Relaxed structures from a DFT study of an adlayer of N(CH3)3 on Co(0001)

They can include metastable forms and reference structures, such as a clean host or a free molecule. Learned potentials proposed many of the starting structures, and made any amorphous part.

A slab (C3Co64H9N, net moment 103.8 μB), relaxed in rev-vdW-DF2 with the first 32 atoms held:
77
Lattice="9.913 0 0 -4.9565 8.5849 0 0 0 22.5" pbc="T T F"
Co 0 1.431 6
Co 2.478 1.431 6
Co 4.957 1.431 6
Co 7.435 1.431 6
Co -1.239 3.577 6
Co 1.239 3.577 6
Co 3.717 3.577 6
Co 6.196 3.577 6
Co -2.478 5.723 6
Co 0 5.723 6
Co 2.478 5.723 6
Co 4.957 5.723 6
Co -3.717 7.87 6
Co -1.239 7.87 6
Co 1.239 7.87 6
Co 3.717 7.87 6
Co 1.239 0.715 8.001
Co 3.717 0.715 8.001
Co 6.196 0.715 8.001
Co 8.674 0.715 8.001
Co 0 2.862 8.001
Co 2.478 2.862 8.001
Co 4.957 2.862 8.001
Co 7.435 2.862 8.001
Co -1.239 5.008 8.001
Co 1.239 5.008 8.001
Co 3.717 5.008 8.001
Co 6.196 5.008 8.001
Co -2.478 7.154 8.001
Co 0 7.154 8.001
Co 2.478 7.154 8.001
Co 4.957 7.154 8.001
Co 0.012 1.424 10.035
Co 2.488 1.425 10.043
Co 4.963 1.422 10.036
Co 7.444 1.427 10.03
Co -1.229 3.571 10.036
Co 1.251 3.57 10.035
Co 3.724 3.569 10.034
Co 6.204 3.571 10.037
Co -2.469 5.719 10.037
Co 0.008 5.717 10.03
Co 4.968 5.717 10.03
Co -3.708 7.868 10.034
Co -1.228 7.868 10.036
Co 2.489 5.742 10.065
Co 1.27 7.852 10.068
Co 3.706 7.851 10.065
Co 1.247 0.713 11.984
Co 3.723 0.712 11.987
Co 6.192 0.729 11.962
Co 8.69 0.728 11.96
Co 0.007 2.858 11.982
Co 2.485 2.856 11.984
Co 4.963 2.858 11.982
Co 7.442 2.862 11.975
Co -1.236 5.002 11.975
Co 1.237 4.988 11.96
Co 3.734 4.987 11.96
Co 6.207 5.001 11.977
Co -2.472 7.15 11.982
Co -0.014 7.151 11.962
Co 4.983 7.15 11.961
Co 2.484 7.151 12.18
N 2.485 7.15 14.391
H 6.534 0.476 14.56
H 8.323 0.488 14.565
H 1.285 5.408 14.564
H 3.709 5.426 14.563
H 0.379 6.951 14.562
H 4.593 6.982 14.562
C 1.292 6.45 14.917
C 3.688 6.467 14.917
C 2.475 8.534 14.917
H 1.304 6.459 16.025
H 3.676 6.475 16.025
H 2.471 8.519 16.025

A slab (C3Co64H9N, net moment 103.8 μB), relaxed in rev-vdW-DF2 with the first 32 atoms held:
77
Lattice="9.913 0 0 -4.9565 8.5849 0 0 0 22.5" pbc="T T F"
Co 0 1.431 6
Co 2.478 1.431 6
Co 4.957 1.431 6
Co 7.435 1.431 6
Co -1.239 3.577 6
Co 1.239 3.577 6
Co 3.717 3.577 6
Co 6.196 3.577 6
Co -2.478 5.723 6
Co 0 5.723 6
Co 2.478 5.723 6
Co 4.957 5.723 6
Co -3.717 7.87 6
Co -1.239 7.87 6
Co 1.239 7.87 6
Co 3.717 7.87 6
Co 1.239 0.715 8.001
Co 3.717 0.715 8.001
Co 6.196 0.715 8.001
Co 8.674 0.715 8.001
Co 0 2.862 8.001
Co 2.478 2.862 8.001
Co 4.957 2.862 8.001
Co 7.435 2.862 8.001
Co -1.239 5.008 8.001
Co 1.239 5.008 8.001
Co 3.717 5.008 8.001
Co 6.196 5.008 8.001
Co -2.478 7.154 8.001
Co 0 7.154 8.001
Co 2.478 7.154 8.001
Co 4.957 7.154 8.001
Co 2.49 1.424 10.03
Co 4.966 1.426 10.037
Co 7.443 1.425 10.03
Co 3.727 3.575 10.034
Co 6.206 3.576 10.036
Co -2.472 5.715 10.036
Co 0.009 5.72 10.03
Co 2.49 5.716 10.035
Co 4.966 5.718 10.043
Co -3.711 7.862 10.034
Co -1.23 7.864 10.037
Co 1.249 7.864 10.036
Co 3.73 7.863 10.035
Co 0.01 1.45 10.065
Co -1.209 3.559 10.068
Co 1.228 3.559 10.065
Co 1.256 0.694 11.96
Co 3.728 0.709 11.977
Co 6.198 0.709 11.975
Co 8.672 0.696 11.96
Co 2.505 2.858 11.961
Co 4.963 2.858 11.982
Co 7.421 2.858 11.962
Co -1.243 5.021 11.962
Co 1.255 5.02 11.96
Co 3.725 5.005 11.984
Co 6.201 5.005 11.987
Co 4.963 7.149 11.984
Co -2.472 7.151 11.982
Co 0.007 7.155 11.975
Co 2.485 7.15 11.982
Co 0.006 2.858 12.18
N 0.006 2.858 14.391
H 8.745 1.099 14.563
H 1.256 1.152 14.565
H 7.816 2.628 14.563
H 2.117 2.721 14.561
H -0.93 4.755 14.559
H 0.859 4.793 14.566
C -1.176 2.14 14.917
C 1.219 2.194 14.917
C -0.025 4.241 14.917
H -1.164 2.148 16.025
H 1.207 2.203 16.026
H -0.029 4.227 16.025

A slab (C6Co64H18N2, net moment 103.7 μB), relaxed in rev-vdW-DF2 with the first 32 atoms held:
90
Lattice="9.913 0 0 -4.9565 8.5849 0 0 0 22.5" pbc="T T F"
Co 0 1.431 6
Co 2.478 1.431 6
Co 4.957 1.431 6
Co 7.435 1.431 6
Co -1.239 3.577 6
Co 1.239 3.577 6
Co 3.717 3.577 6
Co 6.196 3.577 6
Co -2.478 5.723 6
Co 0 5.723 6
Co 2.478 5.723 6
Co 4.957 5.723 6
Co -3.717 7.87 6
Co -1.239 7.87 6
Co 1.239 7.87 6
Co 3.717 7.87 6
Co 1.239 0.715 8.001
Co 3.717 0.715 8.001
Co 6.196 0.715 8.001
Co 8.674 0.715 8.001
Co 0 2.862 8.001
Co 2.478 2.862 8.001
Co 4.957 2.862 8.001
Co 7.435 2.862 8.001
Co -1.239 5.008 8.001
Co 1.239 5.008 8.001
Co 3.717 5.008 8.001
Co 6.196 5.008 8.001
Co -2.478 7.154 8.001
Co 0 7.154 8.001
Co 2.478 7.154 8.001
Co 4.957 7.154 8.001
Co 4.963 1.427 10.019
Co -1.224 3.576 10.031
Co 6.208 3.574 10.02
Co -2.466 5.72 10.038
Co 0.007 5.713 10.03
Co 2.486 5.715 10.021
Co 4.968 5.719 10.021
Co -3.702 7.868 10.029
Co -1.234 7.864 10.03
Co 1.245 7.862 10.02
Co -0.015 1.411 10.068
Co 7.463 1.416 10.062
Co 2.482 1.452 10.067
Co 1.269 3.553 10.068
Co 3.709 3.562 10.059
Co 3.728 7.886 10.062
Co 6.17 0.708 11.942
Co 4.995 2.855 11.941
Co 3.736 5.031 11.945
Co 2.468 7.128 11.945
Co 1.243 0.712 11.968
Co 3.726 0.698 11.961
Co 0.003 2.857 11.969
Co 7.44 2.875 11.96
Co -1.23 5.005 11.983
Co 1.232 5.01 11.962
Co 6.209 5.01 11.966
Co -0.003 7.144 11.967
Co 4.979 7.146 11.96
Co -2.472 7.152 11.982
Co 8.633 0.691 12.186
Co 2.524 2.878 12.185
N 8.317 0.527 14.485
N 2.847 3.043 14.488
H 4.872 3.673 14.48
H 3.675 4.992 14.461
H 2.531 7.163 14.464
H 1.335 8.484 14.48
H 4.178 1.414 14.621
H 6.985 2.155 14.625
H 2.467 0.97 14.74
H -1.216 2.601 14.726
H 1.334 4.502 14.697
H 4.872 7.651 14.691
H 0.478 0.748 14.771
H 0.774 2.819 14.782
C 3.9 3.998 14.879
C 2.307 8.159 14.88
C 3.208 1.722 15.037
C 7.96 1.849 15.033
C 9.586 0.069 15.072
C 1.579 3.499 15.079
H 3.962 4.073 15.986
H 2.246 8.088 15.987
H 3.275 1.764 16.144
H 7.903 1.81 16.141
H 9.518 0.04 16.18
H 1.651 3.53 16.187

A slab (C6Co64H18N2, net moment 103.7 μB), relaxed in rev-vdW-DF2 with the first 32 atoms held:
90
Lattice="9.913 0 0 -4.9565 8.5849 0 0 0 22.5" pbc="T T F"
Co 0 1.431 6
Co 2.478 1.431 6
Co 4.957 1.431 6
Co 7.435 1.431 6
Co -1.239 3.577 6
Co 1.239 3.577 6
Co 3.717 3.577 6
Co 6.196 3.577 6
Co -2.478 5.723 6
Co 0 5.723 6
Co 2.478 5.723 6
Co 4.957 5.723 6
Co -3.717 7.87 6
Co -1.239 7.87 6
Co 1.239 7.87 6
Co 3.717 7.87 6
Co 1.239 0.715 8.001
Co 3.717 0.715 8.001
Co 6.196 0.715 8.001
Co 8.674 0.715 8.001
Co 0 2.862 8.001
Co 2.478 2.862 8.001
Co 4.957 2.862 8.001
Co 7.435 2.862 8.001
Co -1.239 5.008 8.001
Co 1.239 5.008 8.001
Co 3.717 5.008 8.001
Co 6.196 5.008 8.001
Co -2.478 7.154 8.001
Co 0 7.154 8.001
Co 2.478 7.154 8.001
Co 4.957 7.154 8.001
Co 2.49 1.423 10.019
Co 4.969 1.427 10.03
Co 7.437 1.43 10.03
Co 3.73 3.574 10.017
Co 0.002 5.721 10.03
Co 2.484 5.722 10.02
Co -3.709 7.861 10.021
Co -1.229 7.86 10.03
Co 1.244 7.867 10.038
Co 3.723 7.866 10.022
Co 0.008 1.448 10.061
Co -1.206 3.558 10.07
Co 1.228 3.562 10.059
Co 6.212 3.6 10.068
Co -2.49 5.698 10.067
Co 4.983 5.709 10.06
Co 1.262 0.689 11.945
Co 2.515 2.855 11.939
Co 3.691 5.002 11.94
Co 4.948 7.179 11.946
Co 3.733 0.705 11.968
Co 6.201 0.713 11.98
Co 8.664 0.709 11.959
Co 4.96 2.845 11.961
Co 7.442 2.857 11.97
Co -1.233 5.005 11.97
Co 1.244 5.02 11.958
Co -2.462 7.155 11.961
Co 0.003 7.152 11.98
Co 2.476 7.156 11.968
Co 0.05 2.838 12.187
Co 6.16 5.024 12.188
H 1.198 0.737 14.478
H 2.393 2.058 14.484
N 0.367 2.684 14.486
N 5.831 5.193 14.49
H 3.806 5.819 14.476
H 5.002 7.141 14.463
H 4.502 3.563 14.626
H 1.697 4.314 14.626
H 8.774 1.219 14.704
H 6.214 3.12 14.738
H -0.017 4.759 14.711
H -2.574 6.656 14.703
H 8.203 2.898 14.76
H -2.008 4.976 14.784
C 1.421 1.736 14.887
C 4.777 6.145 14.879
C 5.474 3.871 15.039
C 0.719 4.01 15.028
C -0.903 2.228 15.073
C -2.815 5.652 15.083
H 1.483 1.672 15.994
H 4.711 6.219 15.986
H 5.41 3.912 16.146
H 0.768 3.978 16.137
H -0.84 2.213 16.182
H -2.887 5.68 16.191

A slab (C6Co64H18N2, net moment 103.7 μB), relaxed in rev-vdW-DF2 with the first 32 atoms held:
90
Lattice="9.913 0 0 -4.9565 8.5849 0 0 0 22.5" pbc="T T F"
Co 0 1.431 6
Co 2.478 1.431 6
Co 4.957 1.431 6
Co 7.435 1.431 6
Co -1.239 3.577 6
Co 1.239 3.577 6
Co 3.717 3.577 6
Co 6.196 3.577 6
Co -2.478 5.723 6
Co 0 5.723 6
Co 2.478 5.723 6
Co 4.957 5.723 6
Co -3.717 7.87 6
Co -1.239 7.87 6
Co 1.239 7.87 6
Co 3.717 7.87 6
Co 1.239 0.715 8.001
Co 3.717 0.715 8.001
Co 6.196 0.715 8.001
Co 8.674 0.715 8.001
Co 0 2.862 8.001
Co 2.478 2.862 8.001
Co 4.957 2.862 8.001
Co 7.435 2.862 8.001
Co -1.239 5.008 8.001
Co 1.239 5.008 8.001
Co 3.717 5.008 8.001
Co 6.196 5.008 8.001
Co -2.478 7.154 8.001
Co 0 7.154 8.001
Co 2.478 7.154 8.001
Co 4.957 7.154 8.001
Co 4.968 1.426 10.022
Co 7.45 1.43 10.03
Co -1.233 3.567 10.031
Co 1.247 3.568 10.018
Co 3.73 3.572 10.019
Co 6.208 3.574 10.038
Co -2.474 5.718 10.029
Co 0.005 5.717 10.02
Co 4.971 5.723 10.03
Co -1.232 7.866 10.022
Co 0.028 1.407 10.069
Co 2.47 1.414 10.059
Co 2.489 5.74 10.059
Co 3.702 7.85 10.068
Co -3.714 7.892 10.066
Co 1.267 7.854 10.064
Co 3.755 0.71 11.947
Co 2.497 2.886 11.939
Co 1.227 4.98 11.939
Co -0.024 7.148 11.947
Co 6.205 0.728 11.961
Co 8.675 0.709 11.969
Co -0.006 2.868 11.962
Co 4.971 2.863 11.966
Co 7.442 2.858 11.982
Co -1.243 4.999 11.967
Co 3.738 4.996 11.959
Co 6.203 5.006 11.982
Co -2.474 7.137 11.961
Co 4.962 7.151 11.969
Co 1.281 0.738 12.184
Co 2.442 7.121 12.186
H 3.689 0.688 14.457
N 1.585 0.932 14.485
H 3.133 2.381 14.479
H 0.586 5.482 14.482
N 2.141 6.923 14.487
H 0.039 7.177 14.466
H 0.831 2.896 14.623
H 2.884 4.955 14.628
H 6.589 0.378 14.695
H -0.404 1.629 14.732
H 4.128 6.214 14.719
H -2.85 7.481 14.694
H 8.326 0.023 14.778
H 5.323 7.824 14.777
C 2.935 1.375 14.877
C 0.79 6.486 14.882
C 0.615 1.898 15.034
C 3.11 5.954 15.032
C -3.602 8.188 15.075
C 2.379 8.25 15.077
H 3.032 1.389 15.983
H 0.698 6.469 15.989
H 0.682 1.931 16.142
H 3.053 5.926 16.14
H -3.54 8.235 16.183
H 2.318 8.204 16.185

A slab (C6Co64H18N2, net moment 103.7 μB), relaxed in rev-vdW-DF2 with the first 32 atoms held:
90
Lattice="9.913 0 0 -4.9565 8.5849 0 0 0 22.5" pbc="T T F"
Co 0 1.431 6
Co 2.478 1.431 6
Co 4.957 1.431 6
Co 7.435 1.431 6
Co -1.239 3.577 6
Co 1.239 3.577 6
Co 3.717 3.577 6
Co 6.196 3.577 6
Co -2.478 5.723 6
Co 0 5.723 6
Co 2.478 5.723 6
Co 4.957 5.723 6
Co -3.717 7.87 6
Co -1.239 7.87 6
Co 1.239 7.87 6
Co 3.717 7.87 6
Co 1.239 0.715 8.001
Co 3.717 0.715 8.001
Co 6.196 0.715 8.001
Co 8.674 0.715 8.001
Co 0 2.862 8.001
Co 2.478 2.862 8.001
Co 4.957 2.862 8.001
Co 7.435 2.862 8.001
Co -1.239 5.008 8.001
Co 1.239 5.008 8.001
Co 3.717 5.008 8.001
Co 6.196 5.008 8.001
Co -2.478 7.154 8.001
Co 0 7.154 8.001
Co 2.478 7.154 8.001
Co 4.957 7.154 8.001
Co 0.01 1.421 10.029
Co 2.484 1.427 10.038
Co 4.962 1.427 10.022
Co 7.443 1.422 10.021
Co -1.227 3.569 10.019
Co 1.252 3.572 10.03
Co 3.72 3.575 10.029
Co 0.012 5.72 10.017
Co -3.715 7.867 10.03
Co -1.233 7.868 10.02
Co 6.204 3.594 10.061
Co -2.489 5.708 10.059
Co 2.494 5.745 10.067
Co 4.99 5.704 10.07
Co 3.705 7.844 10.067
Co 1.266 7.855 10.06
Co 6.187 0.739 11.946
Co 7.458 2.834 11.944
Co -1.202 5.001 11.939
Co -0.027 7.149 11.94
Co 1.242 0.712 11.981
Co 3.716 0.717 11.969
Co 8.691 0.716 11.96
Co 0.016 2.851 11.968
Co 2.484 2.859 11.98
Co 4.947 2.855 11.959
Co 1.242 4.991 11.96
Co 3.725 5.002 11.969
Co -2.474 7.166 11.959
Co 4.963 7.15 11.97
Co 6.246 4.983 12.187
Co 2.442 7.17 12.187
H 6.26 0.701 14.465
H 7.402 2.871 14.468
H -1.318 4.194 14.477
N 6.569 4.817 14.487
N 2.122 7.333 14.485
H 0.1 7.97 14.484
H 0.784 5.71 14.622
H -2.014 6.446 14.633
H 8.593 0.205 14.7
H 5.065 3.349 14.698
H 2.494 5.258 14.725
H -3.727 6.891 14.721
H 4.493 5.028 14.772
H 4.197 7.107 14.761
C 7.625 3.868 14.881
C 1.075 8.291 14.881
C 1.76 6.012 15.032
C -2.992 6.14 15.035
C 5.302 4.355 15.077
C 3.394 7.783 15.072
H 7.691 3.799 15.987
H 1.017 8.364 15.988
H -2.942 6.104 16.143
H 1.701 6.051 16.139
H 5.37 4.33 16.185
H 3.329 7.802 16.181

A slab (C9Co64H27N3, net moment 103.7 μB), relaxed in rev-vdW-DF2 with the first 32 atoms held:
103
Lattice="9.913 0 0 -4.9565 8.5849 0 0 0 22.5" pbc="T T F"
Co 0 1.431 6
Co 2.478 1.431 6
Co 4.957 1.431 6
Co 7.435 1.431 6
Co -1.239 3.577 6
Co 1.239 3.577 6
Co 3.717 3.577 6
Co 6.196 3.577 6
Co -2.478 5.723 6
Co 0 5.723 6
Co 2.478 5.723 6
Co 4.957 5.723 6
Co -3.717 7.87 6
Co -1.239 7.87 6
Co 1.239 7.87 6
Co 3.717 7.87 6
Co 1.239 0.715 8.001
Co 3.717 0.715 8.001
Co 6.196 0.715 8.001
Co 8.674 0.715 8.001
Co 0 2.862 8.001
Co 2.478 2.862 8.001
Co 4.957 2.862 8.001
Co 7.435 2.862 8.001
Co -1.239 5.008 8.001
Co 1.239 5.008 8.001
Co 3.717 5.008 8.001
Co 6.196 5.008 8.001
Co -2.478 7.154 8.001
Co 0 7.154 8.001
Co 2.478 7.154 8.001
Co 4.957 7.154 8.001
Co 4.963 1.427 10.019
Co -1.224 3.575 10.03
Co 6.207 3.573 10.02
Co -2.466 5.72 10.036
Co 0.007 5.712 10.028
Co 2.487 5.715 10.022
Co 4.967 5.72 10.021
Co -3.704 7.868 10.029
Co -1.234 7.865 10.029
Co 1.246 7.862 10.02
Co -0.016 1.411 10.069
Co 7.463 1.416 10.063
Co 2.482 1.452 10.067
Co 1.268 3.552 10.068
Co 3.708 3.562 10.06
Co 3.728 7.887 10.063
Co 6.17 0.708 11.943
Co 4.995 2.856 11.943
Co 3.736 5.03 11.946
Co 2.468 7.128 11.946
Co 1.243 0.71 11.968
Co 3.726 0.697 11.961
Co 0.003 2.857 11.969
Co 7.439 2.875 11.961
Co -1.23 5.005 11.978
Co 1.233 5.01 11.961
Co 6.209 5.011 11.964
Co -0.004 7.143 11.963
Co 4.978 7.146 11.962
Co -2.472 7.152 11.978
Co 8.634 0.693 12.191
Co 2.523 2.876 12.186
N 8.318 0.551 14.482
N 2.824 3.029 14.473
H 4.843 3.671 14.474
H 3.638 4.985 14.461
H 2.514 7.193 14.47
H 1.331 8.527 14.471
H 4.17 1.413 14.628
H 6.997 2.187 14.61
H 2.46 0.952 14.718
H -1.205 2.633 14.749
H 1.298 4.481 14.668
H 4.853 7.656 14.703
H 0.481 0.746 14.783
H 0.747 2.799 14.755
H -2.876 5.475 14.776
H -0.768 6.638 14.759
C 3.868 3.989 14.873
C 2.299 8.195 14.877
C 3.188 1.711 15.027
C 7.966 1.876 15.029
C 9.579 0.079 15.079
C 1.548 3.481 15.053
C -0.661 6.452 15.841
C -2.762 5.304 15.86
H 3.926 4.058 15.981
H 2.232 8.135 15.985
H 3.237 1.754 16.136
H 7.891 1.829 16.137
H 6.651 4.359 16.119
H 0.41 6.36 16.077
H 9.503 0.054 16.187
H 1.61 3.517 16.162
N -1.352 5.226 16.203
H -3.284 6.131 16.402
H -1.06 7.341 16.391
C -1.166 4.909 17.608
H -1.657 3.953 17.845
H -0.092 4.813 17.831
H -1.59 5.69 18.283

A slab (C9Co64H27N3, net moment 103.7 μB), relaxed in rev-vdW-DF2 with the first 32 atoms held:
103
Lattice="9.913 0 0 -4.9565 8.5849 0 0 0 22.5" pbc="T T F"
Co 0 1.431 6
Co 2.478 1.431 6
Co 4.957 1.431 6
Co 7.435 1.431 6
Co -1.239 3.577 6
Co 1.239 3.577 6
Co 3.717 3.577 6
Co 6.196 3.577 6
Co -2.478 5.723 6
Co 0 5.723 6
Co 2.478 5.723 6
Co 4.957 5.723 6
Co -3.717 7.87 6
Co -1.239 7.87 6
Co 1.239 7.87 6
Co 3.717 7.87 6
Co 1.239 0.715 8.001
Co 3.717 0.715 8.001
Co 6.196 0.715 8.001
Co 8.674 0.715 8.001
Co 0 2.862 8.001
Co 2.478 2.862 8.001
Co 4.957 2.862 8.001
Co 7.435 2.862 8.001
Co -1.239 5.008 8.001
Co 1.239 5.008 8.001
Co 3.717 5.008 8.001
Co 6.196 5.008 8.001
Co -2.478 7.154 8.001
Co 0 7.154 8.001
Co 2.478 7.154 8.001
Co 4.957 7.154 8.001
Co 2.484 1.429 10.028
Co 4.969 1.429 10.029
Co 1.246 3.564 10.03
Co 3.726 3.567 10.036
Co 6.205 3.564 10.03
Co 2.488 5.715 10.019
Co 4.967 5.715 10.022
Co -3.711 7.864 10.023
Co -1.232 7.867 10.02
Co 1.25 7.866 10.018
Co -0.018 1.416 10.066
Co 7.47 1.417 10.069
Co -1.23 3.6 10.069
Co -2.451 5.706 10.065
Co -0.009 5.705 10.061
Co 3.728 7.885 10.06
Co 2.467 7.125 11.94
Co 4.98 7.123 11.948
Co -2.484 7.176 11.949
Co 0.018 7.178 11.941
Co 1.256 0.718 11.961
Co 3.723 0.723 11.964
Co 6.187 0.716 11.963
Co 0.006 2.857 11.969
Co 2.483 2.855 11.977
Co 4.963 2.857 11.978
Co 7.44 2.862 11.969
Co 1.26 4.996 11.96
Co 3.724 4.994 11.963
Co 6.189 4.992 11.962
Co 8.674 0.667 12.187
Co -1.228 5.051 12.19
N 8.66 0.317 14.478
N -1.195 5.383 14.479
H 3.244 6.834 14.472
H -2.459 7.084 14.471
H 4.986 7.216 14.454
H -0.712 7.447 14.48
H 0.881 5.718 14.611
H 1.63 8.545 14.633
H 0.767 0.909 14.674
H 7.042 1.671 14.724
H 0.419 4.01 14.734
H 6.693 4.824 14.701
H 3.707 1.62 14.759
H -0.411 2.228 14.773
H 7.855 3.483 14.769
H 3.729 4.027 14.785
C -1.483 6.771 14.88
C 4.009 7.516 14.871
C 7.336 0.66 15.033
C 0.129 5.027 15.024
C -0.222 1.191 15.063
C -2.23 4.521 15.073
C 3.478 1.614 15.838
C 3.51 4.008 15.866
H -1.507 6.853 15.988
H 4.043 7.427 15.979
H 7.349 0.595 16.141
H 2.867 0.726 16.061
H 2.929 4.907 16.122
H 0.125 5.105 16.132
H -0.222 1.111 16.171
N 2.744 2.816 16.195
H -2.212 4.592 16.181
H 4.44 1.521 16.401
H 4.479 4.054 16.422
C 2.357 2.804 17.594
H 1.745 1.914 17.805
H 1.76 3.699 17.827
H 3.236 2.787 18.281

A slab (C9Co64H27N3, net moment 103.7 μB), relaxed in rev-vdW-DF2 with the first 32 atoms held:
103
Lattice="9.913 0 0 -4.9565 8.5849 0 0 0 22.5" pbc="T T F"
Co 0 1.431 6
Co 2.478 1.431 6
Co 4.957 1.431 6
Co 7.435 1.431 6
Co -1.239 3.577 6
Co 1.239 3.577 6
Co 3.717 3.577 6
Co 6.196 3.577 6
Co -2.478 5.723 6
Co 0 5.723 6
Co 2.478 5.723 6
Co 4.957 5.723 6
Co -3.717 7.87 6
Co -1.239 7.87 6
Co 1.239 7.87 6
Co 3.717 7.87 6
Co 1.239 0.715 8.001
Co 3.717 0.715 8.001
Co 6.196 0.715 8.001
Co 8.674 0.715 8.001
Co 0 2.862 8.001
Co 2.478 2.862 8.001
Co 4.957 2.862 8.001
Co 7.435 2.862 8.001
Co -1.239 5.008 8.001
Co 1.239 5.008 8.001
Co 3.717 5.008 8.001
Co 6.196 5.008 8.001
Co -2.478 7.154 8.001
Co 0 7.154 8.001
Co 2.478 7.154 8.001
Co 4.957 7.154 8.001
Co 0.004 1.427 10.028
Co 2.484 1.425 10.02
Co 7.449 1.431 10.03
Co 1.246 3.574 10.023
Co 2.49 5.718 10.022
Co 4.971 5.721 10.03
Co -3.71 7.859 10.029
Co -1.231 7.861 10.018
Co 1.251 7.865 10.019
Co 3.729 7.867 10.036
Co 4.967 1.448 10.061
Co -1.236 3.6 10.066
Co 3.746 3.562 10.065
Co 6.18 3.558 10.069
Co -2.45 5.699 10.069
Co -0.009 5.706 10.06
Co 3.705 0.687 11.94
Co 2.455 2.855 11.949
Co 1.276 5.003 11.948
Co 0.019 7.178 11.94
Co 1.234 0.707 11.963
Co 6.215 0.703 11.96
Co 8.681 0.714 11.977
Co 0.005 2.845 11.961
Co 7.44 2.858 11.969
Co 3.727 5.02 11.963
Co 6.196 5.002 11.969
Co -2.485 7.161 11.962
Co 2.493 7.155 11.964
Co 4.963 7.15 11.979
Co 4.923 2.829 12.191
Co -1.2 5.031 12.186
H 3.089 1.181 14.473
N 4.639 2.627 14.484
H 2.534 2.875 14.466
H 1.186 4.947 14.458
N -0.916 5.21 14.473
H 0.642 6.645 14.476
H 5.381 0.66 14.613
H -1.646 7.182 14.632
H 6.632 1.911 14.747
H -0.412 3.166 14.669
H 4.117 4.662 14.706
H -2.899 5.931 14.711
H 0.437 0.249 14.761
H 7.766 3.52 14.752
H 5.857 4.318 14.79
H 3.324 7.605 14.784
C 3.29 2.185 14.877
C 0.435 5.64 14.873
C 5.604 1.654 15.03
C -1.879 6.181 15.026
C -1.157 3.878 15.053
C 4.868 3.952 15.083
C 0.321 0.455 15.839
C 3.225 7.81 15.864
H 3.201 2.162 15.984
H 0.524 5.654 15.981
H 0.781 1.431 16.059
H 5.528 1.615 16.138
H -1.822 6.199 16.135
H 2.154 7.862 16.113
N 8.825 0.488 16.188
H -1.098 3.916 16.162
H 4.804 3.899 16.191
H 3.669 6.952 16.427
H -4.075 8.258 16.409
C 8.633 0.836 17.585
H 7.559 0.902 17.811
H -0.82 1.814 17.793
H 9.086 0.088 18.278

A slab (C9Co64H27N3, net moment 103.7 μB), relaxed in rev-vdW-DF2 with the first 32 atoms held:
103
Lattice="9.913 0 0 -4.9565 8.5849 0 0 0 22.5" pbc="T T F"
Co 0 1.431 6
Co 2.478 1.431 6
Co 4.957 1.431 6
Co 7.435 1.431 6
Co -1.239 3.577 6
Co 1.239 3.577 6
Co 3.717 3.577 6
Co 6.196 3.577 6
Co -2.478 5.723 6
Co 0 5.723 6
Co 2.478 5.723 6
Co 4.957 5.723 6
Co -3.717 7.87 6
Co -1.239 7.87 6
Co 1.239 7.87 6
Co 3.717 7.87 6
Co 1.239 0.715 8.001
Co 3.717 0.715 8.001
Co 6.196 0.715 8.001
Co 8.674 0.715 8.001
Co 0 2.862 8.001
Co 2.478 2.862 8.001
Co 4.957 2.862 8.001
Co 7.435 2.862 8.001
Co -1.239 5.008 8.001
Co 1.239 5.008 8.001
Co 3.717 5.008 8.001
Co 6.196 5.008 8.001
Co -2.478 7.154 8.001
Co 0 7.154 8.001
Co 2.478 7.154 8.001
Co 4.957 7.154 8.001
Co 4.969 1.427 10.02
Co 7.45 1.428 10.03
Co -1.231 3.566 10.028
Co 1.248 3.569 10.022
Co 3.729 3.573 10.021
Co 6.208 3.574 10.036
Co -2.473 5.718 10.028
Co 0.007 5.716 10.02
Co 4.971 5.722 10.029
Co -1.232 7.866 10.019
Co 0.03 1.406 10.068
Co 2.469 1.415 10.06
Co 2.489 5.741 10.063
Co 3.702 7.85 10.069
Co -3.713 7.891 10.067
Co 1.268 7.854 10.063
Co 3.756 0.709 11.943
Co 2.498 2.885 11.946
Co 1.23 4.982 11.946
Co -0.025 7.147 11.943
Co 6.201 0.728 11.961
Co 8.678 0.711 11.97
Co -0.006 2.864 11.961
Co 4.971 2.865 11.964
Co 7.444 2.858 11.978
Co -1.242 4.997 11.963
Co 3.74 5 11.961
Co 6.202 5.006 11.978
Co -2.469 7.136 11.961
Co 4.961 7.149 11.968
Co 1.285 0.73 12.187
Co 2.44 7.132 12.19
N 1.593 0.89 14.476
H 3.611 1.535 14.469
H 2.404 2.847 14.456
H 1.294 5.04 14.468
H 0.106 6.37 14.476
N 2.135 6.985 14.479
H 5.764 0.031 14.612
H -2.014 7.861 14.627
H 7.475 0.483 14.745
H 0.064 2.338 14.674
H -2.048 4.522 14.746
H 3.631 5.51 14.696
H -3.722 7.397 14.727
H 9.431 0.655 14.77
H 5.788 3.306 14.789
H 4.212 7.187 14.769
C 2.637 1.852 14.87
C 1.077 6.041 14.877
C -2.994 8.159 15.031
C 1.78 8.309 15.028
C 0.319 1.341 15.062
C 3.399 6.519 15.071
C -1.921 4.336 15.826
C 5.921 3.137 15.872
H 2.698 1.924 15.978
H -0.844 4.267 16.044
H 1.016 5.978 15.985
H 5.446 2.18 16.138
H -2.939 8.204 16.139
H 1.709 8.261 16.136
H 0.387 1.379 16.17
N 7.337 3.093 16.195
H 3.329 6.495 16.18
H 5.386 3.951 16.421
H -2.331 5.214 16.383
C 7.551 2.779 17.597
H 7.09 1.809 17.839
H -1.284 2.713 17.806
H 7.115 3.548 18.278
